Relaxed structures from a DFT study of these cases:
- an O vacancy with added N near the interface of amorphous Al2O3 on amorphous SiO2
- an O vacancy near the interface of amorphous Al2O3 on amorphous SiO2

They can include metastable forms and reference structures, such as a clean host or a free molecule. Learned potentials proposed many of the starting structures, and made any amorphous part.

A periodic cell (Al52NO147Si35, charge -1), relaxed in r2SCAN:
235
Lattice="11 0 0 0 11 0 0 0 24.3453" pbc="T T T"
Al 2.397 8.399 0.064
Al 5.343 0.981 0.153
Al 2.497 2.903 0.16
O 2.868 6.325 0.209
Si 7.133 7.409 0.252
O 1.052 1.931 0.376
Si 8.897 5.138 0.416
O 4.208 8.667 0.358
O 4.073 2.154 0.523
Al 5.988 4.811 0.588
O 2.429 10.271 0.618
Al 0.926 0.188 0.774
Al 10.514 2.786 0.85
O 7.64 4.337 1.129
O 9.419 1.526 1.167
O 6.064 6.538 1.17
Al 9.85 7.748 1.262
O 8.091 8.302 1.257
O 9.543 6.021 1.649
O 1.864 7.982 1.707
Al 3.877 9.945 1.659
O 5.141 0.17 1.751
O 2.623 3.696 1.779
Al 2.373 6.294 1.952
O 5.426 4.106 2.077
Al 4.159 2.952 2.2
O 10.91 3.52 2.398
O 0.642 10.831 2.511
Al 8.503 1.266 2.574
O 10.521 8.518 2.629
Al 7.393 9.091 2.842
O 7.494 10.832 2.789
O 1.163 5.518 2.945
Al 5.412 6.771 2.917
O 5.765 8.474 2.909
Al 1.271 9.154 2.921
Al 7.127 4.111 3.005
Al 10.308 5.124 3.005
O 7.077 2.268 3.098
Al 1.497 3.67 3.223
O 3.671 6.421 3.19
O 3.08 9.821 3.214
Al 5.919 0.856 3.279
O 4.42 1.982 3.634
O 8.755 4.364 3.686
Al 0.327 0.846 3.92
O 1.652 1.977 3.903
O 6.385 5.626 3.895
O 9.616 1.362 3.956
O 8.364 8.38 4.093
O 10.155 6.259 4.325
O 2.755 4.054 4.436
Al 10.19 7.985 4.359
O 0.988 8.51 4.554
Al 3.87 10.225 4.734
O 5.546 10.808 4.686
Al 3.005 5.742 4.83
Al 3.168 2.32 4.998
Al 9.43 2.401 5.39
O 10.864 3.404 5.359
Al 9.144 5.183 5.368
O 0.249 10.875 5.442
O 2.996 0.505 5.592
Al 6.235 5.932 5.746
O 3.556 8.757 5.675
O 4.445 5.657 5.758
Al 7.881 8.212 5.819
O 7.999 6.387 5.979
Al 1.859 8.265 6.041
O 8.376 3.643 6.054
O 7.974 10.046 6.109
Al 6.494 0.016 6.241
O 2.012 6.539 6.182
O 6.098 7.717 6.181
O 9.828 8.357 6.177
Al 9.693 10.443 6.437
Al 1.598 0.132 6.582
O 6.57 1.656 6.607
O 9.531 1.259 6.711
O 3.597 2.919 6.663
O 10.292 5.502 6.749
Al 0.051 3.977 6.996
O 6.134 4.595 7.004
Al 4.715 8.465 6.968
Al 7.119 3.16 7.157
Al 4.373 4.549 7.244
O 5.588 9.972 7.265
O 1.686 9.521 7.369
O 1.648 4.22 7.585
Al 9.854 6.955 7.631
O 1.287 1.459 7.67
Al 1.902 5.902 8.09
Al 2.577 2.802 8.232
O 10.119 10.51 8.177
Al 10.538 1.347 8.316
O 10.173 3.15 8.341
O 3.708 5.94 8.262
O 0.474 7.102 8.419
O 8.742 8.157 8.497
O 3.985 8.791 8.587
O 8.723 5.734 8.752
O 4.294 3.617 8.937
O 7.376 3.312 8.955
Al 2.405 9.418 9.043
Al 5.702 9.652 9.017
Al 8.927 9.745 9.219
Al 9.003 4.077 9.311
O 7.32 10.445 9.31
Al 7.746 7.029 9.408
O 6.231 7.965 9.63
O 5.057 0.17 9.726
Al 5.837 3.688 9.836
O 1.978 2.717 9.907
N 1.813 5.507 10.005
O 2.435 10.9 9.982
Al 3.73 5.433 10.101
O 10.839 1.069 10.158
Al 0.699 6.924 10.216
O 5.637 5.332 10.398
O 1.875 8.305 10.366
Al 6.674 0.697 10.516
Al 1.59 1.282 10.816
O 9.511 9.91 10.83
O 8.299 1.273 10.925
O 9.727 4.162 10.885
O 5.935 2.454 11.124
O 7.791 6.79 11.145
O 4.038 6.94 11.137
Al 4.022 10.86 11.114
Si 9.658 0.459 11.19
Al 1.58 4.053 11.172
Al 5.875 7.011 11.234
O 10.328 7.309 11.163
Si 2.937 8.027 11.642
O 3.362 4.153 11.701
O 3.697 9.37 11.918
O 5.836 10.942 11.944
O 3.104 1.014 12.087
Si 9.081 7.114 12.136
O 0.96 2.411 12.166
O 7.579 4.045 12.316
Si 9.172 4.323 12.389
Si 6.437 2.996 12.63
O 0.933 4.984 12.564
O 10.203 0.662 12.701
O 2.039 7.416 12.823
O 6.042 7.8 12.807
O 9.294 5.791 13.039
O 8.616 8.283 13.156
Si 10.813 2.056 13.283
Si 3.696 4.027 13.294
O 9.752 3.237 13.408
O 5.302 3.858 13.392
Si 6.117 0.269 13.503
O 6.882 1.713 13.521
Si 1.656 5.997 13.549
Si 3.259 1.12 13.716
Si 7.119 8.444 13.802
O 3.103 2.696 14.045
O 3.068 5.312 14.067
O 6.922 10.045 14.141
O 4.679 0.522 14.199
O 2.162 0.207 14.47
O 0.188 1.774 14.829
O 0.68 6.4 14.764
O 7.075 7.745 15.268
Si 1.067 0.654 15.573
O 0.227 10.402 16.117
Si 10.988 6.534 16.189
O 10.345 8.008 16.422
O 9.806 5.451 16.459
O 1.813 1.314 16.827
Si 6.877 7.854 16.855
Si 10.691 9.363 17.229
O 1.135 6.309 17.3
O 5.409 7.292 17.25
O 7.084 9.431 17.317
O 8.161 1.204 17.611
O 7.808 6.749 17.589
O 1.707 3.76 17.673
Si 8.855 5.541 17.774
O 3.219 8.339 17.925
O 8.209 4.034 17.984
O 9.449 9.989 18.034
Si 1.867 2.232 18.127
Si 7.969 10.601 18.072
Si 1.859 5.254 18.258
O 3.419 5.699 18.276
Si 4.223 7.118 18.297
O 0.727 9.018 18.409
Si 8.023 2.533 18.603
O 3.302 2.013 18.852
O 9.762 6.082 19.015
Si 2.207 9.004 18.988
O 0.752 1.738 19.222
O 6.537 2.3 19.247
O 2.631 10.515 19.272
O 7.299 10.775 19.552
O 1.124 5.234 19.716
Si 3.338 0.796 19.923
O 9.066 2.423 19.865
O 4.712 7.263 19.855
O 4.843 0.415 20.222
Si 6.349 0.955 20.157
Si 10.684 5.735 20.301
O 2.325 8.111 20.339
Si 0.809 1.402 20.824
O 9.732 4.694 21.085
Si 3.651 7.517 21.066
O 2.398 1.237 21.195
Si 9.584 3.125 21.248
O 10.989 0.101 21.292
O 0.005 6.816 21.423
O 0.078 2.602 21.616
O 6.648 1.316 21.671
O 3.355 6.19 21.926
O 4.302 8.623 22.049
O 9.94 8.97 22.137
O 8.557 2.832 22.455
Si 0.029 7.87 22.636
Si 10.133 10.509 22.555
O 8.702 0.226 22.75
Si 7.722 1.499 22.847
O 1.543 8.354 22.93
O 2.488 4.053 23.254
Si 3.419 5.356 23.311
Si 5.058 9.135 23.352
O 5.127 10.707 23.375
O 6.479 8.358 23.503
O 4.955 4.906 23.596
O 8.018 6.23 23.88
O 10.877 10.511 23.969
O 10.508 7.377 24.084
O 6.87 1.713 24.197
O 10.009 4.159 24.222

A periodic cell (Al52NO147Si35, net moment 1 μB), relaxed in r2SCAN:
235
Lattice="11 0 0 0 11 0 0 0 24.3453" pbc="T T T"
Al 2.397 8.435 0.035
Al 5.364 1.011 0.134
Al 2.513 2.922 0.135
O 2.886 6.357 0.188
Si 7.141 7.433 0.237
O 1.058 1.966 0.367
Si 8.913 5.17 0.408
O 4.204 8.716 0.351
O 4.086 2.173 0.508
Al 6.011 4.828 0.581
O 2.4 10.312 0.599
Al 0.893 0.229 0.76
Al 10.529 2.823 0.846
O 7.664 4.364 1.135
O 9.455 1.551 1.184
O 6.083 6.558 1.168
Al 9.863 7.778 1.221
O 8.105 8.33 1.235
O 9.552 6.057 1.647
Al 3.855 10.015 1.616
O 5.152 0.204 1.74
O 1.876 8.017 1.686
O 2.65 3.723 1.757
Al 2.395 6.335 1.918
O 5.449 4.125 2.076
Al 4.182 2.966 2.179
O 10.928 3.561 2.401
O 0.629 10.878 2.508
Al 8.522 1.287 2.576
O 10.525 8.544 2.595
Al 7.423 9.113 2.821
O 7.51 10.855 2.785
O 1.202 5.557 2.941
Al 5.451 6.797 2.903
O 5.807 8.489 2.931
Al 1.267 9.206 2.871
Al 7.147 4.127 2.998
Al 10.331 5.168 2.989
O 7.096 2.291 3.101
Al 1.531 3.702 3.183
O 3.705 6.454 3.161
O 3.078 9.885 3.183
Al 5.938 0.88 3.263
O 4.426 2.008 3.633
O 8.775 4.401 3.691
Al 0.333 0.891 3.925
O 1.669 2.013 3.882
O 6.387 5.638 3.918
O 9.614 1.379 3.976
O 8.389 8.394 4.08
O 10.183 6.281 4.331
Al 10.202 8.011 4.327
O 2.777 4.087 4.421
O 0.982 8.574 4.509
Al 3.873 10.302 4.69
O 5.558 10.846 4.68
Al 3.05 5.774 4.75
Al 3.159 2.357 4.988
Al 9.144 5.2 5.349
Al 9.433 2.376 5.434
O 10.91 3.301 5.454
O 0.256 10.916 5.46
O 3.001 0.553 5.603
O 3.571 8.816 5.617
O 4.42 5.721 5.8
Al 6.234 5.956 5.751
Al 7.893 8.233 5.795
O 8.02 6.405 6.016
Al 1.881 8.354 5.959
O 8.393 3.657 6.067
O 2.002 6.606 6.078
O 6.113 7.745 6.148
O 7.981 10.054 6.105
Al 6.511 0.046 6.229
O 9.845 8.364 6.175
Al 9.704 10.431 6.448
Al 1.602 0.173 6.594
O 6.554 1.688 6.602
O 3.51 2.99 6.688
O 10.317 5.484 6.728
O 9.492 1.234 6.759
Al 4.738 8.531 6.897
O 6.112 4.61 7.01
Al 10.995 3.933 7.061
Al 7.12 3.182 7.159
Al 4.35 4.564 7.255
O 1.698 9.529 7.347
O 5.604 10.008 7.262
Al 9.812 6.922 7.599
O 1.271 1.475 7.71
O 1.549 4.271 7.76
Al 1.861 5.994 7.782
O 10.135 10.477 8.193
Al 2.534 2.818 8.276
O 3.558 5.903 8.298
Al 10.514 1.314 8.351
O 10.13 3.111 8.395
O 0.484 7.012 8.414
O 8.758 8.128 8.51
O 3.999 8.756 8.526
O 8.729 5.704 8.753
O 7.354 3.307 8.963
O 4.26 3.639 8.974
Al 2.431 9.388 9.016
Al 5.711 9.624 9.006
Al 8.932 9.719 9.229
O 7.323 10.412 9.318
Al 8.977 4.052 9.357
Al 7.749 7.005 9.416
O 6.227 7.934 9.629
O 5.054 0.133 9.726
Al 5.831 3.655 9.855
O 1.971 2.671 9.962
O 2.436 10.851 9.978
Al 3.723 5.342 10.115
O 10.835 1.027 10.192
N 1.746 5.422 10.216
Al 0.649 6.92 10.201
O 1.882 8.238 10.318
O 5.623 5.301 10.395
Al 6.668 0.661 10.523
Al 1.583 1.203 10.835
O 9.5 9.88 10.845
O 8.291 1.25 10.92
O 9.736 4.139 10.913
O 5.921 2.424 11.136
O 7.774 6.74 11.148
O 4.005 6.875 11.119
Al 4.032 10.828 11.125
Si 9.639 0.426 11.214
Al 5.858 6.977 11.231
O 10.295 7.291 11.153
Al 1.552 3.89 11.306
Si 2.929 7.985 11.621
O 3.357 4.109 11.729
O 3.702 9.318 11.882
O 5.818 10.919 11.951
O 3.08 0.963 12.094
Si 9.056 7.086 12.143
O 0.939 2.339 12.213
O 7.576 4.011 12.308
Si 9.164 4.299 12.413
Si 6.436 2.964 12.642
O 0.946 4.947 12.608
O 10.156 0.627 12.733
O 2.013 7.382 12.789
O 6.019 7.766 12.8
O 9.292 5.77 13.048
O 8.588 8.261 13.143
Si 10.774 2.005 13.334
Si 3.711 4.011 13.326
O 9.744 3.214 13.432
O 5.313 3.839 13.409
Si 6.102 0.242 13.514
O 6.879 1.679 13.526
Si 1.665 5.987 13.58
Si 3.239 1.096 13.728
Si 7.094 8.412 13.805
O 3.096 2.677 14.045
O 3.087 5.31 14.076
O 6.899 10.012 14.139
O 4.662 0.501 14.201
O 2.134 0.193 14.473
O 0.688 6.41 14.774
O 0.156 1.739 14.871
O 7.068 7.715 15.264
Si 1.063 0.631 15.609
Si 10.99 6.526 16.206
O 0.233 10.381 16.155
O 9.81 5.436 16.447
O 10.342 7.995 16.439
O 1.838 1.309 16.83
Si 6.88 7.838 16.856
O 5.408 7.283 17.238
O 1.147 6.295 17.3
Si 10.686 9.341 17.262
O 7.093 9.416 17.311
O 8.17 1.184 17.615
O 7.809 6.728 17.582
O 1.721 3.751 17.673
Si 8.856 5.521 17.764
O 3.217 8.33 17.915
O 8.211 4.014 17.966
Si 1.879 2.226 18.135
O 9.446 9.967 18.066
Si 7.968 10.585 18.084
Si 1.873 5.244 18.265
O 3.43 5.694 18.285
Si 4.229 7.117 18.293
O 0.725 8.992 18.434
Si 8.025 2.52 18.598
O 3.31 2.011 18.867
O 9.77 6.061 18.998
Si 2.216 8.998 18.986
O 0.755 1.724 19.218
O 6.535 2.289 19.233
O 2.639 10.512 19.255
O 7.29 10.766 19.56
O 1.134 5.226 19.718
O 4.734 7.281 19.843
Si 3.34 0.785 19.929
O 9.066 2.428 19.866
O 4.843 0.407 20.241
Si 6.346 0.955 20.158
Si 10.692 5.734 20.289
O 2.343 8.112 20.339
Si 0.808 1.393 20.822
O 9.745 4.702 21.089
Si 3.676 7.53 21.054
O 2.393 1.214 21.2
Si 9.597 3.132 21.241
O 10.974 0.102 21.297
O 0.011 6.838 21.39
O 0.09 2.605 21.605
O 6.649 1.348 21.666
O 3.385 6.203 21.913
O 4.306 8.644 22.044
O 9.919 8.971 22.144
O 8.582 2.84 22.461
Si 0.029 7.877 22.611
Si 10.114 10.511 22.554
O 8.684 0.227 22.751
Si 7.729 1.519 22.837
O 1.535 8.384 22.91
O 2.5 4.078 23.24
Si 3.438 5.376 23.297
Si 5.063 9.163 23.339
O 5.137 10.735 23.366
O 6.478 8.379 23.495
O 4.969 4.92 23.6
O 8.022 6.249 23.871
O 10.848 10.514 23.978
O 10.525 7.358 24.059
O 6.891 1.745 24.197
O 10.028 4.193 24.222

A periodic cell (Al52NO147Si35, charge +1), relaxed in r2SCAN:
235
Lattice="11 0 0 0 11 0 0 0 24.3453" pbc="T T T"
Al 2.379 8.43 0.021
Al 5.373 1.015 0.1
Al 2.507 2.907 0.126
O 2.886 6.35 0.2
Si 7.126 7.431 0.234
O 1.043 1.962 0.347
O 4.18 8.732 0.33
Si 8.901 5.17 0.41
O 4.094 2.175 0.488
Al 6.006 4.833 0.585
O 2.356 10.315 0.58
Al 0.843 0.23 0.742
Al 10.525 2.827 0.836
O 7.656 4.362 1.148
O 9.472 1.536 1.176
O 6.076 6.56 1.182
Al 9.863 7.774 1.192
O 8.102 8.327 1.222
O 9.541 6.057 1.649
Al 3.822 10.048 1.574
O 5.147 0.206 1.712
O 1.873 8.021 1.681
O 2.644 3.695 1.758
Al 2.395 6.345 1.926
O 5.44 4.133 2.086
Al 4.184 2.956 2.161
O 10.922 3.558 2.402
O 0.61 10.893 2.501
Al 8.516 1.28 2.554
O 10.521 8.541 2.57
Al 7.429 9.107 2.804
Al 1.255 9.222 2.843
O 7.504 10.849 2.767
O 1.201 5.554 2.939
Al 5.452 6.796 2.916
Al 7.133 4.12 3
Al 10.325 5.165 2.985
O 5.823 8.479 2.96
O 7.091 2.284 3.089
Al 5.937 0.87 3.234
Al 1.533 3.709 3.179
O 3.703 6.464 3.184
O 3.068 9.909 3.155
O 4.417 1.998 3.62
O 8.758 4.401 3.705
Al 0.314 0.906 3.913
O 1.653 2.029 3.908
O 9.59 1.377 3.97
O 6.351 5.624 3.966
O 8.4 8.394 4.069
O 10.181 6.28 4.333
Al 10.204 8.012 4.303
O 2.794 4.096 4.424
O 0.972 8.591 4.486
Al 3.869 10.323 4.654
O 5.557 10.853 4.665
Al 3.065 5.779 4.761
Al 3.162 2.363 4.976
Al 9.143 5.204 5.348
Al 9.386 2.383 5.413
O 10.861 3.314 5.439
O 0.244 10.919 5.448
O 3.006 0.561 5.602
O 3.57 8.833 5.587
Al 6.221 5.966 5.785
Al 7.896 8.243 5.774
O 4.372 5.79 5.916
Al 1.883 8.37 5.922
O 8.379 3.678 6.096
O 8.032 6.415 6.054
O 1.971 6.62 6.054
O 6.123 7.76 6.137
O 7.978 10.061 6.092
Al 6.511 0.062 6.203
O 9.841 8.366 6.178
Al 9.699 10.433 6.433
Al 1.593 0.173 6.566
O 6.549 1.703 6.591
O 9.48 1.24 6.745
O 3.499 3.01 6.692
O 10.333 5.49 6.739
Al 4.747 8.563 6.853
O 6.076 4.629 7.049
Al 10.937 3.904 7.057
Al 7.091 3.197 7.165
O 5.61 10.029 7.249
Al 4.309 4.585 7.325
O 1.696 9.526 7.325
Al 9.762 6.919 7.582
O 1.25 1.468 7.691
Al 1.742 5.968 7.697
O 1.487 4.24 7.764
Al 2.501 2.799 8.22
O 10.129 10.482 8.187
Al 10.49 1.309 8.327
O 10.1 3.096 8.414
O 3.338 5.859 8.475
O 0.451 6.976 8.454
O 8.762 8.132 8.536
O 4.018 8.745 8.496
O 8.702 5.704 8.763
O 7.33 3.313 8.972
O 4.252 3.643 8.992
Al 2.457 9.39 8.969
Al 5.719 9.638 8.987
Al 8.935 9.729 9.233
O 7.328 10.415 9.319
Al 8.952 4.051 9.363
Al 7.741 7.016 9.428
O 6.218 7.942 9.642
O 5.078 0.184 9.681
O 1.972 2.637 9.92
Al 5.817 3.669 9.862
O 2.462 10.859 9.92
O 10.846 1.032 10.19
Al 3.704 5.343 10.233
Al 0.584 7.031 10.216
O 1.889 8.273 10.306
O 5.593 5.306 10.441
Al 6.684 0.689 10.494
N 1.565 5.524 10.668
Al 1.579 1.153 10.793
O 8.297 1.307 10.88
O 9.703 4.143 10.926
O 9.484 9.923 10.855
Al 4.061 10.887 11.073
Si 9.626 0.469 11.205
O 5.926 2.453 11.155
Al 1.586 3.752 11.242
O 7.761 6.746 11.163
O 3.993 6.88 11.176
Al 5.856 6.999 11.245
O 10.259 7.413 11.182
Si 2.956 8.054 11.593
O 3.355 4.037 11.705
O 3.779 9.359 11.788
O 5.832 10.96 11.926
O 3.044 0.964 12.056
O 0.936 2.384 12.218
O 1.1 5.273 12.196
Si 9.028 7.138 12.158
O 7.572 4.033 12.393
Si 9.148 4.336 12.425
O 10.122 0.697 12.728
Si 6.435 2.967 12.664
O 5.992 7.775 12.813
O 2.088 7.581 12.871
O 9.33 5.812 13.027
O 8.552 8.296 13.161
Si 3.707 3.971 13.309
Si 10.768 2.04 13.355
O 5.297 3.834 13.425
Si 6.088 0.25 13.502
O 6.876 1.682 13.542
O 9.836 3.325 13.457
Si 1.747 6.142 13.508
Si 3.205 1.078 13.698
Si 7.058 8.422 13.826
O 3.058 2.665 14.024
O 3.052 5.3 13.981
O 4.633 0.509 14.157
O 6.854 10.019 14.15
O 2.091 0.171 14.411
O 0.63 6.261 14.623
O 0.16 1.742 14.876
O 7.044 7.702 15.264
Si 1.053 0.599 15.591
Si 0.002 6.442 16.116
O 0.211 10.35 16.106
O 10.418 7.936 16.329
O 9.81 5.383 16.381
O 1.87 1.245 16.795
Si 6.88 7.799 16.863
O 1.205 6.189 17.145
O 5.426 7.211 17.244
Si 10.702 9.273 17.202
O 7.075 9.376 17.318
O 7.841 6.69 17.54
O 8.213 1.123 17.588
O 1.717 3.677 17.646
Si 8.876 5.472 17.721
O 8.242 3.964 17.923
O 3.22 8.247 17.884
O 9.446 9.86 18.005
Si 1.895 2.156 18.114
Si 7.988 10.531 18.071
Si 1.892 5.183 18.197
O 3.451 5.617 18.235
Si 4.236 7.045 18.286
O 0.746 8.934 18.368
Si 8.056 2.468 18.563
O 3.327 1.96 18.843
O 9.807 6.027 18.932
Si 2.231 8.948 18.945
O 0.771 1.633 19.181
O 6.56 2.238 19.181
O 2.676 10.46 19.185
O 1.156 5.232 19.646
O 7.336 10.731 19.554
O 9.093 2.381 19.83
O 4.718 7.217 19.839
Si 3.367 0.722 19.893
Si 6.372 0.919 20.129
O 4.874 0.353 20.202
Si 10.712 5.708 20.24
O 2.34 8.093 20.317
Si 0.827 1.331 20.794
O 9.771 4.662 21.027
Si 3.665 7.508 21.047
O 2.411 1.129 21.164
Si 9.636 3.091 21.198
O 10.968 0.07 21.299
O 0.017 6.804 21.355
O 0.139 2.58 21.547
O 6.657 1.352 21.631
O 3.367 6.197 21.924
O 4.303 8.635 22.017
O 9.91 8.928 22.122
O 8.639 2.789 22.431
Si 10.093 10.467 22.541
Si 0.023 7.837 22.584
O 8.658 0.175 22.726
Si 7.741 1.496 22.803
O 1.524 8.356 22.894
O 2.49 4.075 23.244
Si 3.431 5.369 23.304
Si 5.049 9.164 23.317
O 5.125 10.737 23.34
O 6.458 8.374 23.494
O 4.963 4.917 23.606
O 7.997 6.237 23.873
O 10.515 7.315 24.034
O 10.808 10.471 23.977
O 6.906 1.738 24.165
O 10.009 4.191 24.218

A periodic cell (Al52NO147Si35, charge +3), relaxed in r2SCAN:
235
Lattice="11 0 0 0 11 0 0 0 24.3453" pbc="T T T"
Al 2.369 8.314 0.046
Al 5.313 1.001 0.089
Al 2.446 2.893 0.19
O 2.872 6.299 0.244
Si 7.084 7.399 0.238
O 1.01 1.909 0.344
O 4.163 8.673 0.34
Si 8.858 5.128 0.42
O 4.044 2.169 0.519
Al 5.951 4.804 0.571
O 2.313 10.225 0.593
Al 0.827 0.173 0.699
Al 10.494 2.787 0.791
O 9.423 1.501 1.099
O 7.598 4.331 1.171
O 6.016 6.531 1.181
Al 9.827 7.713 1.221
O 8.063 8.259 1.26
Al 3.793 10 1.556
O 5.085 0.19 1.715
O 9.507 5.984 1.681
O 1.863 7.938 1.723
O 2.547 3.611 1.881
Al 2.377 6.266 1.974
O 5.367 4.104 2.088
Al 4.117 2.914 2.193
Al 8.435 1.203 2.425
O 10.87 3.513 2.369
O 0.61 10.862 2.477
O 10.499 8.535 2.566
O 7.435 10.803 2.734
Al 7.388 9.062 2.808
Al 1.244 9.182 2.82
Al 5.404 6.78 2.899
Al 7.02 4.078 2.961
Al 10.366 5.126 3.001
O 1.188 5.507 3.023
O 5.777 8.456 2.992
O 7.049 2.234 3.076
Al 5.891 0.818 3.216
O 3.053 9.871 3.156
O 3.682 6.396 3.254
Al 1.414 3.673 3.356
O 4.368 1.951 3.656
O 8.643 4.237 3.771
Al 0.277 0.817 3.883
O 9.549 1.329 3.866
O 6.319 5.62 3.952
O 1.548 1.99 4.071
O 8.381 8.47 4.11
O 10.049 6.344 4.215
Al 10.176 8.069 4.32
O 0.949 8.622 4.498
O 2.798 4.022 4.559
Al 3.84 10.273 4.653
O 5.522 10.857 4.7
Al 9.361 2.83 4.761
Al 3.062 5.724 4.831
O 10.824 3.849 4.937
Al 3.129 2.266 4.999
Al 9.175 5.359 5.334
O 0.174 10.878 5.44
O 2.958 0.488 5.641
O 3.543 8.804 5.626
Al 6.232 5.995 5.747
Al 7.968 8.306 5.826
Al 1.849 8.337 5.931
O 1.879 6.585 5.985
O 8.065 10.203 6.05
O 4.346 5.778 6.08
O 7.991 6.421 6.078
O 6.136 7.799 6.147
Al 6.519 0.066 6.185
O 8.674 3.811 6.2
O 9.82 8.165 6.198
Al 9.58 0.101 6.274
O 9.97 1.844 6.404
Al 1.525 0.071 6.58
O 6.896 1.662 6.596
O 6.185 4.433 6.743
O 3.552 2.872 6.847
Al 10.559 3.637 6.769
O 10.35 5.527 6.778
Al 4.76 8.595 6.862
Al 7.335 3.195 7.136
Al 4.5 4.353 7.194
Al 1.033 5.806 7.329
O 5.631 10.061 7.276
O 1.251 4.049 7.386
O 1.632 9.455 7.387
Al 9.651 6.988 7.629
O 1.259 1.339 7.771
O 9.833 10.921 8.043
Al 2.244 2.786 8.086
O 2.627 5.817 8.408
Al 10.58 1.473 8.474
O 10.113 3.182 8.502
O 8.683 8.29 8.495
O 4.014 8.733 8.502
O 0.254 6.865 8.601
O 8.625 5.844 8.797
O 7.471 3.429 8.935
O 4.559 4.188 9.015
Al 2.448 9.352 9.031
Al 5.686 9.694 9.028
Al 8.886 9.903 9.132
Al 9.04 4.226 9.397
O 7.273 10.489 9.363
Al 7.75 7.204 9.502
N 2.419 5.76 9.639
O 5.042 0.242 9.717
O 6.18 8.015 9.739
O 1.974 2.845 9.886
Al 6.089 3.841 9.906
O 2.427 10.841 9.986
O 10.921 1.135 10.237
Al 0.683 6.843 10.352
O 1.998 8.122 10.362
Al 6.678 0.756 10.531
Al 4.088 5.268 10.531
O 5.878 5.381 10.734
O 9.575 10.007 10.715
Al 1.655 1.246 10.817
O 8.326 1.349 10.876
O 9.813 4.334 10.947
O 5.974 2.554 11.128
Al 4.087 10.912 11.131
Si 9.664 0.522 11.199
O 7.876 6.999 11.222
O 10.41 7.494 11.28
Al 1.587 3.864 11.351
O 4.106 6.862 11.368
Al 5.995 7.148 11.412
O 3.357 4.09 11.733
Si 3.03 8.047 11.708
O 3.84 9.367 11.802
O 1.142 5.508 11.927
O 5.85 0.038 11.967
O 3.084 1.032 12.069
Si 9.15 7.291 12.236
O 0.993 2.464 12.251
O 7.653 4.051 12.36
Si 9.206 4.445 12.457
O 10.157 0.758 12.716
Si 6.458 3.06 12.671
O 6.104 7.934 12.94
O 2.132 7.64 12.973
O 9.312 5.912 13.07
O 8.688 8.44 13.257
Si 10.796 2.087 13.384
O 9.919 3.414 13.447
Si 3.71 4.011 13.381
O 5.311 3.968 13.387
Si 1.628 6.169 13.434
Si 6.117 0.321 13.553
O 6.843 1.786 13.571
Si 3.227 1.087 13.737
O 2.897 5.277 13.95
Si 7.197 8.555 13.947
O 3.13 2.677 14.064
O 4.643 0.493 14.189
O 6.97 10.159 14.213
O 2.074 0.199 14.387
O 0.514 6.265 14.55
O 0.17 1.767 14.895
O 7.159 7.802 15.353
Si 1.047 0.594 15.605
Si 10.939 6.434 16.084
O 0.195 10.345 16.088
O 10.395 7.939 16.317
O 9.726 5.402 16.366
O 1.887 1.219 16.798
Si 6.87 7.823 16.946
O 1.168 6.128 17.065
O 5.4 7.216 17.224
Si 10.677 9.272 17.197
O 7.014 9.39 17.426
O 8.158 1.129 17.606
O 1.663 3.634 17.643
O 7.806 6.699 17.626
Si 8.835 5.466 17.741
O 8.197 3.96 17.934
O 3.163 8.185 17.874
O 9.419 9.875 17.983
Si 1.872 2.124 18.13
Si 1.865 5.153 18.145
O 3.431 5.567 18.144
Si 7.966 10.546 18.122
Si 4.2 6.998 18.256
O 0.715 8.929 18.367
Si 8.011 2.47 18.584
O 3.295 1.947 18.877
O 9.8 5.981 18.94
Si 2.204 8.922 18.936
O 2.687 10.429 19.133
O 0.737 1.578 19.175
O 6.525 2.244 19.226
O 1.17 5.252 19.614
O 7.359 10.761 19.624
O 9.065 2.37 19.836
O 4.654 7.139 19.823
Si 3.347 0.678 19.892
O 4.856 0.323 20.212
Si 6.343 0.92 20.167
Si 10.722 5.674 20.235
O 2.309 8.099 20.331
Si 0.788 1.25 20.782
O 9.817 4.61 21.043
Si 3.623 7.465 21.039
O 2.366 1.03 21.161
Si 9.622 3.046 21.209
O 10.899 10.995 21.265
O 0.004 6.767 21.363
O 0.107 2.485 21.569
O 6.584 1.357 21.682
O 3.297 6.171 21.943
O 4.296 8.57 22.017
O 9.86 8.864 22.146
O 8.615 2.747 22.441
Si 10.035 10.418 22.524
Si 10.985 7.778 22.605
O 8.6 0.129 22.717
Si 7.705 1.464 22.824
O 1.48 8.288 22.941
O 2.418 4.056 23.307
Si 3.382 5.331 23.31
Si 5.015 9.128 23.314
O 5.043 10.704 23.359
O 6.445 8.376 23.517
O 4.915 4.87 23.594
O 7.941 6.19 23.894
O 10.762 10.441 23.955
O 10.454 7.252 24.053
O 6.876 1.686 24.205
O 9.956 4.158 24.203
